Relaxed structures from a DFT study of the reaction O-Si(nPr)(OMe)2* + H2O → O-Si(nPr)(OH)(OMe)* + MeOH (co-reactant's ligand exchange; following O-H* + Si(nPr)(OMe)3 → O-Si(nPr)(OMe)2* + MeOH; the grafted Si is bonded to one O of the surface) on amorphous SiO2 with 4.1 OH per nm²

They can include metastable forms and reference structures, such as a clean host or a free molecule. Learned potentials proposed many of the starting structures, and made any amorphous part.

A slab (C4H22O62Si30), relaxed in r2SCAN+rVV10 with the first 34 atoms held:
118
Lattice="12.0481 0 0 -0.1842 12.0409 0 0 0 27.5" pbc="T T F"
H 6.495 8.504 6
H 1.397 2.37 6.221
H 5.891 4.253 6.189
H 11.44 11.547 6.235
O 0.269 11.591 6.618
O 0.771 2.226 6.933
O 8.161 3.645 7.092
H 10.633 4.226 7.212
Si 6.606 3.958 7.436
Si 6.571 8.685 7.449
Si 0.771 0.764 7.654
O 7.192 10.182 7.743
H 2.94 4.14 7.884
Si 9.444 3.98 8.027
O 5.941 2.668 8.148
O 7.549 7.546 8.092
O 5.076 8.57 8.086
O 2.237 0.405 8.21
O 6.488 5.182 8.481
O 9.145 0.083 8.704
O 11.695 0.874 8.784
O 9.067 5.368 8.81
O 3.884 10.753 8.875
O 9.703 2.679 8.951
Si 7.654 6.183 8.968
Si 7.948 10.878 9
Si 3.326 0.06 9.347
Si 10.2 1.178 9.301
Si 4.285 9.267 9.312
O 8.806 9.659 9.647
O 2.968 8.441 9.835
O 6.863 11.426 10.101
O 5.329 9.28 10.562
O 2.308 11.819 10.685
Si 3.028 4.3 9.328
O 3.033 5.896 9.449
O 4.468 1.166 9.661
Si 5.37 2.512 9.67
O 4.393 3.748 9.989
O 1.821 3.604 10.163
O 7.32 6.418 10.536
Si 2.86 7.017 10.569
O 6.528 2.613 10.814
O 10.349 1.091 10.9
Si 9.197 9.47 11.215
O 1.419 6.754 11.27
O 11.727 3.277 11.526
O 10.682 9.995 11.502
O 4.139 7.03 11.578
Si 1.291 3.313 11.663
O 9.003 7.956 11.709
Si 7.11 11.49 11.705
O 9.04 3.184 11.758
Si 10.447 2.367 11.9
Si 4.966 8.402 11.912
O 7.969 0.86 12.047
Si 7.613 2.433 12.012
Si 7.658 7.079 11.967
Si 2.006 0.278 12.141
O 8.179 10.358 12.102
O 1.937 1.918 12.236
O 0.329 11.788 12.373
O 6.411 7.998 12.489
O 1.672 4.555 12.675
Si 1.172 6.12 12.747
O 5.864 11.322 12.723
O 3.97 9.261 12.846
Si 11.421 10.575 12.815
O 7.942 6.045 13.168
O 11.706 6.153 13.331
O 2.758 11.625 13.274
O 10.723 1.835 13.387
O 0.235 9.325 13.365
O 7.151 2.766 13.526
O 1.962 7.176 13.707
O 10.361 11.231 13.876
Si 3.372 10.275 13.956
Si 1.168 8.452 14.372
Si 5.962 11.28 14.375
Si 10.328 0.707 14.474
H 8.024 10.407 14.522
Si 8.247 6.454 14.729
O 9.701 7.202 14.744
H 1.214 3.078 14.803
Si 11.188 6.596 14.835
O 6.255 0.732 14.942
O 8.785 0.978 14.853
Si 7.404 1.865 14.884
O 2.286 9.496 14.883
O 7.133 10.258 14.859
O 4.573 10.693 14.934
H 7.026 8.316 15.152
O 7.105 7.375 15.37
O 0.145 7.753 15.417
O 0.631 3.152 15.564
O 8.387 5.1 15.621
O 11.29 0.87 15.745
H 11.755 4.557 15.712
O 11.114 5.301 15.803
H 9.314 4.938 15.882
H 2.071 0.136 16.078
H 3.467 2.14 16.107
H 7.56 3.714 16.073
O 7.294 2.778 16.187
Si 0.344 1.81 16.51
C 1.889 0.875 16.866
H 4.507 0.066 17.15
C 3.14 1.743 17.074
H 9.726 2.429 17.377
C 4.282 0.969 17.719
H 2.894 2.612 17.692
H 1.69 0.288 17.771
H 5.192 1.57 17.768
O 11.756 2.366 17.884
H 10.426 3.945 18.007
C 10.435 2.857 18.091
H 4.012 0.665 18.733
H 10.123 2.577 19.096

A slab (C4H22O62Si30), relaxed in r2SCAN+rVV10 with the first 34 atoms held:
118
Lattice="12.0481 0 0 -0.1842 12.0409 0 0 0 27.5" pbc="T T F"
H 6.495 8.504 6
H 1.397 2.37 6.221
H 5.891 4.253 6.189
H 11.44 11.547 6.235
O 0.269 11.591 6.618
O 0.771 2.226 6.933
O 8.161 3.645 7.092
H 10.633 4.226 7.212
Si 6.606 3.958 7.436
Si 6.571 8.685 7.449
Si 0.771 0.764 7.654
O 7.192 10.182 7.743
H 2.94 4.14 7.884
Si 9.444 3.98 8.027
O 5.941 2.668 8.148
O 7.549 7.546 8.092
O 5.076 8.57 8.086
O 2.237 0.405 8.21
O 6.488 5.182 8.481
O 9.145 0.083 8.704
O 11.695 0.874 8.784
O 9.067 5.368 8.81
O 3.884 10.753 8.875
O 9.703 2.679 8.951
Si 7.654 6.183 8.968
Si 7.948 10.878 9
Si 3.326 0.06 9.347
Si 10.2 1.178 9.301
Si 4.285 9.267 9.312
O 8.806 9.659 9.647
O 2.968 8.441 9.835
O 6.863 11.426 10.101
O 5.329 9.28 10.562
O 2.308 11.819 10.685
Si 3.005 4.299 9.332
O 2.989 5.893 9.479
O 4.472 1.166 9.663
Si 5.36 2.521 9.666
O 4.378 3.752 9.985
O 1.8 3.586 10.151
O 7.332 6.407 10.544
Si 2.836 7.027 10.589
O 6.532 2.644 10.8
O 10.357 1.092 10.901
Si 9.204 9.473 11.212
O 1.401 6.802 11.313
O 10.701 9.978 11.468
O 11.74 3.269 11.576
O 4.127 7.038 11.586
Si 1.308 3.317 11.674
O 8.999 7.963 11.721
Si 7.118 11.498 11.702
O 9.063 3.185 11.773
Si 10.465 2.351 11.922
Si 4.959 8.407 11.913
O 7.973 0.875 12.01
Si 7.625 2.447 11.982
Si 7.656 7.084 11.97
Si 2.018 0.291 12.139
O 8.194 10.373 12.101
O 1.969 1.922 12.216
O 0.339 11.794 12.358
O 6.408 8.003 12.482
O 1.71 4.579 12.639
O 5.88 11.358 12.736
Si 1.181 6.122 12.783
Si 11.467 10.546 12.771
O 3.986 9.279 12.856
O 7.932 6.075 13.205
O 0.31 9.307 13.289
O 2.773 11.64 13.27
O 10.722 1.789 13.408
O 11.729 6.13 13.407
O 7.155 2.765 13.504
O 1.986 7.167 13.748
O 10.396 11.161 13.847
Si 3.377 10.294 13.96
Si 10.324 0.619 14.448
Si 1.194 8.465 14.366
Si 5.95 11.322 14.386
H 3.421 3.336 14.551
H 8.034 10.526 14.553
O 8.747 0.845 14.749
Si 8.233 6.576 14.734
Si 7.444 1.826 14.817
O 9.736 7.178 14.781
H 0.955 3.275 14.939
Si 11.24 6.602 14.919
O 2.298 9.517 14.888
O 7.147 10.332 14.88
O 4.577 10.714 14.943
O 6.227 0.78 14.965
H 1.654 1.678 15.097
H 7.126 8.55 15.111
O 7.165 7.604 15.332
O 0.144 7.84 15.419
C 1.62 2.667 15.563
C 3.014 3.279 15.562
O 8.185 5.248 15.699
O 11.176 0.736 15.799
H 7.569 3.736 15.915
H 2.994 4.29 15.975
O 11.399 5.452 16.015
O 7.582 2.772 16.115
H 10.916 4.603 16.083
H 3.7 2.682 16.169
H 9.358 2.9 16.528
O 10.31 3.098 16.609
H 8.547 5.421 16.575
Si 11.362 1.874 16.976
C 1.027 2.538 16.974
H 1.023 3.515 17.469
H 1.657 1.886 17.587
H 9.421 11.741 18.001
O 10.999 1.192 18.402
H 8.918 1.261 18.515
C 9.749 0.564 18.657
H 9.746 0.225 19.692

A slab (C4H22O62Si30), relaxed in r2SCAN+rVV10 with the first 34 atoms held:
118
Lattice="12.0481 0 0 -0.1842 12.0409 0 0 0 27.5" pbc="T T F"
H 6.495 8.504 6
H 1.397 2.37 6.221
H 5.891 4.253 6.189
H 11.44 11.547 6.235
O 0.269 11.591 6.618
O 0.771 2.226 6.933
O 8.161 3.645 7.092
H 10.633 4.226 7.212
Si 6.606 3.958 7.436
Si 6.571 8.685 7.449
Si 0.771 0.764 7.654
O 7.192 10.182 7.743
H 2.94 4.14 7.884
Si 9.444 3.98 8.027
O 5.941 2.668 8.148
O 7.549 7.546 8.092
O 5.076 8.57 8.086
O 2.237 0.405 8.21
O 6.488 5.182 8.481
O 9.145 0.083 8.704
O 11.695 0.874 8.784
O 9.067 5.368 8.81
O 3.884 10.753 8.875
O 9.703 2.679 8.951
Si 7.654 6.183 8.968
Si 7.948 10.878 9
Si 3.326 0.06 9.347
Si 10.2 1.178 9.301
Si 4.285 9.267 9.312
O 8.806 9.659 9.647
O 2.968 8.441 9.835
O 6.863 11.426 10.101
O 5.329 9.28 10.562
O 2.308 11.819 10.685
Si 3.029 4.301 9.329
O 3.03 5.897 9.453
O 4.468 1.167 9.661
Si 5.371 2.512 9.671
O 4.395 3.75 9.988
O 1.824 3.604 10.165
O 7.319 6.418 10.535
Si 2.859 7.018 10.573
O 6.528 2.612 10.816
O 10.35 1.091 10.899
Si 9.198 9.469 11.214
O 1.419 6.755 11.277
O 11.728 3.279 11.523
O 10.685 9.993 11.499
O 4.138 7.032 11.58
Si 1.292 3.313 11.664
O 9.004 7.955 11.707
Si 7.112 11.489 11.705
O 9.04 3.184 11.757
Si 10.448 2.369 11.897
Si 4.966 8.404 11.914
O 7.972 0.859 12.046
Si 7.614 2.432 12.013
Si 7.659 7.079 11.966
Si 2.007 0.278 12.141
O 8.181 10.358 12.101
O 1.936 1.918 12.239
O 0.33 11.788 12.371
O 6.413 8 12.488
O 1.668 4.553 12.68
O 5.868 11.323 12.725
Si 1.171 6.12 12.755
Si 11.425 10.573 12.811
O 3.973 9.262 12.851
O 7.942 6.047 13.168
O 11.707 6.151 13.345
O 2.761 11.626 13.272
O 10.728 1.837 13.384
O 0.243 9.324 13.357
O 7.156 2.763 13.528
O 1.963 7.175 13.715
O 10.364 11.229 13.871
Si 3.374 10.277 13.961
Si 1.171 8.456 14.373
Si 5.967 11.278 14.376
Si 10.336 0.706 14.469
H 8.03 10.409 14.537
Si 8.245 6.459 14.729
O 9.696 7.213 14.742
H 1.139 3.119 14.784
Si 11.184 6.608 14.845
O 6.267 0.728 14.945
O 8.797 0.978 14.857
Si 7.414 1.865 14.887
O 2.288 9.499 14.887
O 7.135 10.253 14.859
O 4.577 10.695 14.935
H 7.022 8.319 15.151
O 7.099 7.378 15.368
O 0.141 7.768 15.419
O 0.603 3.185 15.58
O 8.386 5.106 15.622
O 11.312 0.867 15.729
H 11.738 4.574 15.741
H 2.379 0.666 15.818
O 11.103 5.325 15.826
H 9.312 4.952 15.893
H 7.56 3.715 16.076
O 7.304 2.776 16.19
Si 0.353 1.817 16.5
C 1.925 0.912 16.788
H 4.688 0.55 17.044
H 3.236 2.594 17.147
H 1.494 11.989 17.249
H 9.74 2.346 17.37
C 2.94 1.671 17.657
O 11.768 2.329 17.892
C 4.176 0.837 17.963
C 10.43 2.768 18.105
H 10.386 3.858 18.06
H 3.72 11.963 18.494
H 4.885 1.391 18.58
H 2.458 1.98 18.589
H 10.118 2.444 19.097

A slab (C4H22O62Si30), relaxed in r2SCAN+rVV10 with the first 34 atoms held:
118
Lattice="12.0481 0 0 -0.1842 12.0409 0 0 0 27.5" pbc="T T F"
H 6.495 8.504 6
H 1.397 2.37 6.221
H 5.891 4.253 6.189
H 11.44 11.547 6.236
O 0.269 11.59 6.618
O 0.771 2.226 6.933
O 8.161 3.645 7.092
H 10.634 4.226 7.212
Si 6.606 3.958 7.436
Si 6.571 8.685 7.449
Si 0.771 0.764 7.654
O 7.192 10.182 7.744
H 2.94 4.14 7.884
Si 9.444 3.98 8.027
O 5.941 2.668 8.148
O 7.549 7.546 8.092
O 5.076 8.57 8.086
O 2.237 0.405 8.21
O 6.488 5.182 8.481
O 9.145 0.083 8.704
O 11.695 0.874 8.784
O 9.067 5.368 8.81
O 3.884 10.753 8.875
O 9.703 2.679 8.951
Si 7.654 6.183 8.968
Si 7.948 10.878 9
Si 3.326 0.06 9.346
Si 10.2 1.178 9.301
Si 4.285 9.267 9.312
O 8.806 9.659 9.647
O 2.968 8.441 9.835
O 6.863 11.426 10.101
O 5.329 9.28 10.562
O 2.308 11.819 10.685
Si 3.018 4.295 9.329
O 3.006 5.89 9.466
O 4.469 1.166 9.661
Si 5.367 2.515 9.67
O 4.388 3.749 9.988
O 1.813 3.581 10.15
O 7.32 6.416 10.536
Si 2.847 7.021 10.576
O 6.531 2.617 10.809
O 10.355 1.095 10.901
Si 9.196 9.469 11.214
O 1.403 6.787 11.284
O 11.732 3.282 11.543
O 10.684 9.988 11.501
O 4.131 7.031 11.58
Si 1.3 3.31 11.663
O 9 7.956 11.709
Si 7.11 11.491 11.705
O 9.045 3.182 11.767
Si 10.455 2.367 11.908
Si 4.961 8.402 11.911
O 7.972 0.86 12.041
Si 7.615 2.434 12.006
Si 7.655 7.08 11.966
Si 2.008 0.276 12.141
O 8.179 10.359 12.102
O 1.943 1.912 12.221
O 0.334 11.776 12.376
O 6.407 7.997 12.488
O 1.703 4.569 12.637
O 5.867 11.329 12.728
Si 1.18 6.118 12.752
Si 11.425 10.565 12.814
O 3.971 9.262 12.85
O 7.941 6.052 13.172
O 2.762 11.625 13.273
O 10.731 1.832 13.398
O 11.726 6.118 13.372
O 0.228 9.31 13.373
O 7.142 2.764 13.517
O 1.971 7.171 13.718
O 10.36 11.223 13.872
Si 3.372 10.278 13.959
Si 1.173 8.446 14.376
Si 5.959 11.286 14.379
Si 10.322 0.696 14.47
H 8.026 10.424 14.516
Si 8.252 6.476 14.727
O 9.717 7.2 14.738
O 8.779 0.978 14.845
H 1.813 2.47 14.81
Si 7.399 1.869 14.876
Si 11.199 6.584 14.865
O 2.285 9.498 14.886
O 7.139 10.271 14.861
O 4.575 10.69 14.937
O 6.251 0.736 14.953
H 7.044 8.356 15.132
O 7.122 7.417 15.361
O 0.161 7.746 15.434
H 2.134 4.089 15.462
O 8.37 5.129 15.635
C 1.814 3.079 15.716
O 11.281 0.828 15.752
H 9.29 4.989 15.931
O 11.078 5.329 15.873
H 7.553 3.733 16.046
H 11.711 4.578 15.98
O 7.301 2.793 16.172
O 0.489 3.161 16.268
H 2.5 2.653 16.447
Si 11.78 1.852 16.931
H 9.709 3.091 17.29
H 0.913 0.106 17.73
H 9.106 0.722 17.759
O 0.852 1.059 17.806
C 10.36 2.474 17.92
C 9.524 1.351 18.552
H 10.748 3.14 18.7
H 7.716 2.501 18.821
H 10.174 0.704 19.151
C 8.394 1.889 19.418
H 7.815 1.078 19.863
H 8.787 2.506 20.23

A slab (C4H22O62Si30), relaxed in r2SCAN+rVV10 with the first 34 atoms held:
118
Lattice="12.0481 0 0 -0.1842 12.0409 0 0 0 27.5" pbc="T T F"
H 6.495 8.504 6
H 1.397 2.37 6.221
H 5.891 4.253 6.189
H 11.44 11.547 6.235
O 0.269 11.591 6.618
O 0.771 2.226 6.933
O 8.161 3.645 7.092
H 10.633 4.226 7.212
Si 6.606 3.958 7.436
Si 6.571 8.685 7.449
Si 0.771 0.764 7.654
O 7.192 10.182 7.743
H 2.94 4.14 7.884
Si 9.444 3.98 8.027
O 5.941 2.668 8.148
O 7.549 7.546 8.092
O 5.076 8.57 8.086
O 2.237 0.405 8.21
O 6.488 5.182 8.481
O 9.145 0.083 8.704
O 11.695 0.874 8.784
O 9.067 5.368 8.81
O 3.884 10.753 8.875
O 9.703 2.679 8.951
Si 7.654 6.183 8.968
Si 7.948 10.878 9
Si 3.326 0.06 9.347
Si 10.2 1.178 9.301
Si 4.285 9.267 9.312
O 8.806 9.659 9.647
O 2.968 8.441 9.835
O 6.863 11.426 10.101
O 5.329 9.28 10.562
O 2.308 11.819 10.685
Si 3.011 4.298 9.331
O 3.002 5.893 9.474
O 4.472 1.166 9.665
Si 5.363 2.52 9.667
O 4.383 3.751 9.986
O 1.807 3.583 10.151
O 7.34 6.418 10.543
Si 2.841 7.025 10.585
O 6.534 2.651 10.801
O 10.361 1.091 10.9
Si 9.199 9.48 11.213
O 1.404 6.789 11.3
O 10.698 9.985 11.451
O 11.749 3.262 11.573
O 4.126 7.04 11.589
Si 1.317 3.31 11.674
O 9.007 7.972 11.735
Si 7.114 11.503 11.707
O 9.073 3.19 11.762
Si 10.47 2.351 11.919
Si 4.96 8.408 11.915
O 7.98 0.88 11.993
Si 7.635 2.451 11.975
Si 7.662 7.092 11.972
Si 2.011 0.286 12.135
O 8.185 10.374 12.1
O 1.976 1.918 12.222
O 0.325 11.806 12.333
O 6.408 8.003 12.482
O 1.719 4.567 12.642
Si 11.472 10.546 12.75
Si 1.17 6.105 12.763
O 5.876 11.388 12.751
O 3.994 9.276 12.87
O 7.94 6.079 13.199
O 0.322 9.309 13.256
O 2.74 11.618 13.272
O 10.719 1.792 13.41
O 11.705 6.112 13.355
O 7.187 2.767 13.505
O 1.958 7.144 13.749
O 10.419 11.149 13.841
Si 3.354 10.28 13.969
Si 10.338 0.604 14.435
Si 1.155 8.442 14.353
Si 5.92 11.372 14.403
O 8.747 0.784 14.711
Si 7.491 1.833 14.816
Si 8.145 6.505 14.766
H 1.32 1.929 14.918
Si 11.308 6.434 14.934
O 2.276 9.482 14.887
O 7.123 10.403 14.926
O 4.545 10.75 14.943
H 8.002 10.797 14.872
O 6.232 0.831 14.984
O 9.723 6.68 15.011
H 7.284 8.685 15.015
O 7.286 7.748 15.279
O 0.057 7.811 15.36
H 1.603 3.591 15.486
O 7.552 5.3 15.721
O 11.177 0.722 15.791
C 1.682 2.537 15.754
H 2.725 2.283 15.942
H 7.64 3.745 15.944
O 11.806 5.271 15.908
O 7.768 2.772 16.092
H 11.24 4.524 16.197
H 6.882 5.646 16.32
H 9.514 2.949 16.641
O 10.474 3.092 16.746
O 0.939 2.278 16.94
Si 11.45 1.788 17.016
H 8.801 0.285 17.221
H 9.192 10.972 18.19
C 8.713 11.953 18.242
H 7.704 11.815 18.633
H 11.664 0.047 18.68
C 11.164 1.022 18.669
C 9.702 0.87 19.113
H 9.217 1.851 19.119
H 11.709 1.644 19.387
H 9.681 0.516 20.147
